Relaxed surfaces of SnO2 (Pbcn)

Miller indices refer to the conventional cell with roughly a = 4.7 Å, b = 5.7 Å, c = 10.5 Å. A slab's termination, or an adsorbate's site, needn't be the most stable one. Unless it was free, the lattice is the bulk crystal's, which may come from another functional.

A (110) slab (48 O and 24 Sn atoms), relaxed in r2SCAN+rVV10:
72
Lattice="7.4212 0 0 0 10.5564 0 0 0 25.1197" pbc="T T F"
O 4.675 6.297 7.141
O 0.964 9.538 7.141
O 1.93 6.949 7.871
O 5.641 8.885 7.871
Sn 3.79 7.816 7.974
Sn 0.079 8.018 7.974
O 2.308 1.706 8.207
O 6.019 3.572 8.207
O 7.052 6.172 8.623
O 3.341 9.663 8.623
Sn 1.428 0.06 8.793
Sn 5.138 5.218 8.793
O 6.931 0.868 8.99
O 3.22 4.41 8.99
Sn 1.439 5.334 9.059
Sn 5.149 10.5 9.059
O 4.327 6.995 9.73
O 0.616 8.84 9.73
O 4.633 1.711 9.876
Sn 2.783 2.585 9.936
Sn 6.494 2.693 9.936
O 0.923 3.567 9.876
O 1.97 0.823 10.696
O 5.68 4.456 10.696
O 1.66 6.229 10.83
O 5.371 9.605 10.83
O 6.417 7.044 11.619
Sn 0.795 7.949 11.554
Sn 4.505 7.886 11.554
O 2.706 8.791 11.619
O 6.749 1.754 11.78
O 3.038 3.524 11.78
O 4.052 6.138 12.466
O 0.342 9.697 12.466
Sn 2.211 0 12.56
Sn 5.922 0 12.56
Sn 2.211 5.278 12.56
Sn 5.922 5.278 12.56
O 4.081 0.859 12.654
O 0.37 4.419 12.654
O 1.384 7.032 13.339
O 5.095 8.802 13.339
O 1.716 1.766 13.501
O 5.427 3.512 13.501
Sn 3.628 2.608 13.566
Sn 7.338 2.67 13.566
O 6.473 0.951 14.29
O 2.762 4.327 14.29
O 6.163 6.101 14.424
O 2.452 9.734 14.424
O 3.5 6.99 15.244
Sn 5.349 7.863 15.184
Sn 1.639 7.972 15.184
O 7.21 8.845 15.244
O 3.806 1.716 15.39
O 0.095 3.562 15.39
Sn 6.694 0.056 16.061
Sn 2.984 5.222 16.061
O 1.202 6.146 16.13
O 4.913 9.688 16.13
Sn 6.705 5.339 16.327
Sn 2.994 10.496 16.327
O 1.081 0.894 16.497
O 4.792 4.385 16.497
O 5.824 6.985 16.913
O 2.114 8.85 16.913
Sn 4.343 2.538 17.146
Sn 0.633 2.74 17.146
O 6.202 1.671 17.248
O 2.492 3.607 17.248
O 3.458 1.019 17.979
O 7.168 4.259 17.979

A (011) slab (48 O and 24 Sn atoms), relaxed in r2SCAN+rVV10:
72
Lattice="4.6976 0 0 0 12.0185 0 0 0 29.0148" pbc="T T F"
O 0.73 8.686 7.041
O 1.466 5.698 7.129
O 0.702 11.796 7.314
O 1.055 2.746 7.415
Sn 0.189 7.004 7.914
Sn 2.175 4.177 8.191
Sn 0.02 10.159 8.208
Sn 0.121 1.32 8.442
O 3.75 5.485 8.802
O 3.543 8.472 8.769
O 3.4 2.681 9.112
O 3.593 11.662 9.111
O 1.064 6.951 9.748
O 1.314 9.992 9.78
O 1.347 4.128 10.039
O 1.267 1.132 10.106
Sn 2.378 8.344 10.414
Sn 4.668 5.483 10.713
Sn 2.37 11.51 10.719
Sn 2.384 2.645 11.007
O 3.454 9.854 11.346
O 3.373 6.878 11.448
O 3.405 1.001 11.667
O 3.641 4.047 11.751
O 1.308 8.309 12.21
O 1.06 11.361 12.303
O 1.015 5.485 12.507
O 1.106 2.517 12.603
Sn 0.022 9.701 12.925
Sn 0.036 0.865 13.239
Sn 2.353 6.862 13.248
Sn 0.03 4.035 13.568
O 3.649 11.228 13.869
O 3.689 8.26 13.972
O 3.701 2.37 14.193
O 3.429 5.43 14.28
O 1.081 9.675 14.735
O 1.352 0.716 14.822
O 1.34 6.845 15.042
O 1.3 3.877 15.146
Sn 2.379 11.07 15.446
Sn 2.384 2.222 15.776
Sn 0.004 8.243 15.767
Sn 2.371 5.404 16.09
O 3.455 0.569 16.412
O 3.364 9.62 16.508
O 3.409 3.744 16.712
O 3.657 6.795 16.804
O 1.056 2.085 17.348
O 1.292 11.058 17.263
O 1.024 8.227 17.566
O 1.105 5.251 17.668
Sn 0.035 0.442 18.008
Sn 0.021 3.595 18.296
Sn 2.319 9.621 18.302
Sn 0.029 6.76 18.601
O 3.616 1.955 18.909
O 3.695 10.977 18.976
O 3.663 5.113 19.234
O 3.413 8.154 19.267
O 1.052 0.405 19.902
O 1.245 3.443 19.904
O 1.194 6.633 20.245
O 1.401 9.62 20.213
Sn 2.47 1.766 20.573
Sn 2.369 4.946 20.807
Sn 4.524 10.928 20.824
Sn 2.538 8.1 21.101
O 3.404 0.34 21.6
O 3.05 3.309 21.701
O 3.815 9.407 21.886
O 3.079 6.419 21.974

A (100) slab (48 O and 24 Sn atoms), relaxed in r2SCAN+rVV10:
72
Lattice="5.7452 0 0 0 10.5564 0 0 0 28.1675" pbc="T T F"
O 0.57 1.516 6.988
O 5.175 6.794 6.988
O 1.451 4.38 7.183
O 4.295 9.658 7.183
Sn 5.686 0.085 8.182
Sn 1.597 2.695 8.227
Sn 0.059 5.363 8.182
Sn 4.148 7.973 8.227
O 0.042 3.547 9.243
O 5.703 8.825 9.243
O 1.553 0.883 9.282
O 4.193 6.162 9.282
O 4.396 0.928 9.513
O 3.017 3.498 9.477
O 1.349 6.207 9.513
O 2.728 8.776 9.477
Sn 2.878 0.001 10.544
Sn 2.867 5.279 10.544
Sn 4.613 2.651 10.601
Sn 1.133 7.929 10.601
O 4.382 4.403 11.623
O 1.363 9.681 11.623
O 3.101 1.738 11.667
O 2.644 7.017 11.667
O 0.226 1.763 11.835
O 5.519 7.042 11.835
O 1.522 4.399 11.852
O 4.223 9.678 11.852
Sn 0.005 0.013 12.908
Sn 1.792 2.651 12.913
Sn 5.74 5.291 12.908
Sn 3.953 7.929 12.913
O 1.545 0.892 13.95
O 0.228 3.541 13.983
O 4.2 6.17 13.95
O 5.517 8.819 13.983
O 4.417 0.892 14.217
O 3.101 3.541 14.185
O 1.328 6.17 14.217
O 2.645 8.819 14.185
Sn 2.878 0.013 15.259
Sn 4.665 2.651 15.255
Sn 2.867 5.291 15.259
Sn 1.08 7.929 15.255
O 3.099 1.763 16.333
O 4.395 4.399 16.316
O 2.647 7.042 16.333
O 1.35 9.678 16.316
O 0.229 1.738 16.501
O 1.509 4.403 16.545
O 5.517 7.017 16.501
O 4.236 9.681 16.545
Sn 0.005 0.001 17.624
Sn 1.74 2.651 17.567
Sn 5.74 5.279 17.624
Sn 4.005 7.929 17.567
O 1.523 0.928 18.654
O 0.145 3.498 18.691
O 4.222 6.207 18.654
O 5.601 8.776 18.691
O 4.425 0.883 18.886
O 2.914 3.547 18.925
O 1.32 6.162 18.886
O 2.831 8.825 18.925
Sn 4.47 2.695 19.94
Sn 1.275 7.973 19.94
Sn 2.813 0.085 19.985
Sn 2.932 5.363 19.985
O 4.323 4.38 20.985
O 1.422 9.658 20.985
O 3.443 1.516 21.179
O 2.303 6.794 21.179

A (112) slab (64 O and 32 Sn atoms), relaxed in r2SCAN+rVV10:
96
Lattice="7.4212 0 0 -1.4741 12.8195 0 0 0 26.3562" pbc="T T F"
O 1.642 1.229 7.163
O -1.251 11.579 7.513
O 0.251 4.066 7.647
O 3.502 10.452 7.613
O 1.84 8.059 8.011
O 6.549 6.919 8.122
O 6.191 1.414 8.17
Sn 4.399 12.119 8.173
Sn 0.462 12.354 8.172
O 3.941 0.216 8.3
Sn 0.674 2.335 8.5
O 4.878 4.268 8.659
Sn 0.028 8.548 8.738
Sn 3.521 8.807 8.716
Sn 4.428 2.19 8.778
O 2.622 3.126 8.946
Sn 6.78 5.152 9.03
O 0.827 10.51 9.052
O 5.526 9.247 9.315
Sn 3.076 5.053 9.356
O 3.894 6.906 9.622
O 1.217 0.642 9.715
O 1.265 5.725 9.867
O -0.211 3.341 10.169
O 4.556 11.979 10.182
O 3.202 9.581 10.57
O 0.546 8.419 10.703
O 4.602 1.93 10.756
O 6.317 6.003 10.93
Sn 5.135 10.19 11.125
Sn 1.373 10.26 11.097
O 3.658 4.787 11.268
O 1.84 12.244 11.316
O -0.496 11.064 11.481
Sn 4.507 6.657 11.645
Sn 5.184 0.195 11.742
Sn 1.447 0.267 11.682
Sn 0.727 6.606 11.664
O 1.951 2.274 11.87
O 7.01 1.072 12.074
O 5.346 8.452 12.14
Sn 0.029 3.08 12.158
Sn 3.763 3.033 12.313
O 2.619 7.203 12.292
O 0.886 4.86 12.725
O 4.275 11.276 12.669
O 5.651 3.682 12.89
O 1.622 9.938 13.091
O 4.3 1.258 13.265
O 0.271 7.513 13.467
O 5.035 6.336 13.631
O 0.172 12.739 13.687
Sn 2.159 8.163 14.043
O 3.303 3.992 14.064
O 0.576 2.744 14.216
Sn 5.892 8.116 14.199
O -1.088 10.124 14.282
O 3.97 8.922 14.486
Sn 0.738 11 14.614
Sn 1.415 4.538 14.711
Sn 5.195 4.59 14.692
Sn 4.475 10.928 14.675
O 6.418 0.132 14.875
O 2.607 11.771 15.04
O 2.263 6.409 15.088
Sn 0.787 1.006 15.231
Sn 4.549 0.936 15.259
O -0.395 5.193 15.426
O 1.32 9.266 15.6
O 5.376 2.776 15.653
O 2.72 1.614 15.786
O 6.133 7.855 16.187
O -0.108 12.036 16.175
O 4.656 5.47 16.489
O 4.705 10.553 16.641
O 2.028 4.289 16.734
O 0.396 1.948 17.041
Sn 2.846 6.143 17
O 5.095 0.685 17.304
Sn 6.563 6.043 17.326
O 3.3 8.07 17.41
Sn 2.401 2.388 17.64
Sn 5.894 2.648 17.618
Sn 1.494 9.005 17.578
O 1.044 6.928 17.697
Sn 5.248 8.861 17.856
O 1.98 10.98 18.056
O 6.794 4.277 18.234
O -0.269 9.781 18.186
Sn 3.986 11.662 18.184
Sn 0.048 11.896 18.183
O 4.082 3.137 18.345
O 2.419 0.743 18.743
O 5.671 7.13 18.709
O 5.698 12.436 18.843
O 4.28 9.967 19.193
